Relaxed surfaces of CuGa2PO6 (C2)

Miller indices refer to the conventional cell with roughly a = 9.3 Å, b = 5.2 Å, c = 5.8 Å, beta = 90.5°. A slab's termination, or an adsorbate's site, needn't be the most stable one. Unless it was free, the lattice is the bulk crystal's, which may come from another functional.

A (110) slab (3 Cu, 6 Ga, 18 O and 3 P atoms), relaxed in r2SCAN with the first 10 atoms held:
30
Lattice="5.233 0 0 -0.0121 5.7007 0 0 0 27.0502" pbc="T T F"
O 3.784 1.151 11.659
O 4.637 4.545 12.169
Ga 1.119 3.889 12.372
P 3.75 5.698 12.681
O 2.3 5.225 12.869
O 1.156 2.516 13.574
O 4.293 0.467 14.044
Cu 2.706 2.845 14.453
Ga 0.062 1.803 14.843
O 4.222 3.174 15.391
O 2.019 5.037 7.343
O 1.025 1.715 7.832
P 1.171 0.299 8.222
Ga 3.358 4.588 8.543
O 5.056 5.314 8.603
O 3.657 2.866 8.976
O 2.181 0.216 9.542
Cu 0.188 2.865 9.617
Ga 2.81 1.87 10.27
O 1.594 3.104 10.803
O 1.105 1.175 16.213
O 1.964 4.526 16.578
Ga 3.687 3.93 16.962
P 1.123 5.67 17.173
O 4.915 5.215 17.432
O 3.474 2.848 18.416
O 1.821 0.404 18.473
Ga 2.02 2.093 19.195
Cu 4.904 2.804 19.565
O 1.126 2.675 20.569
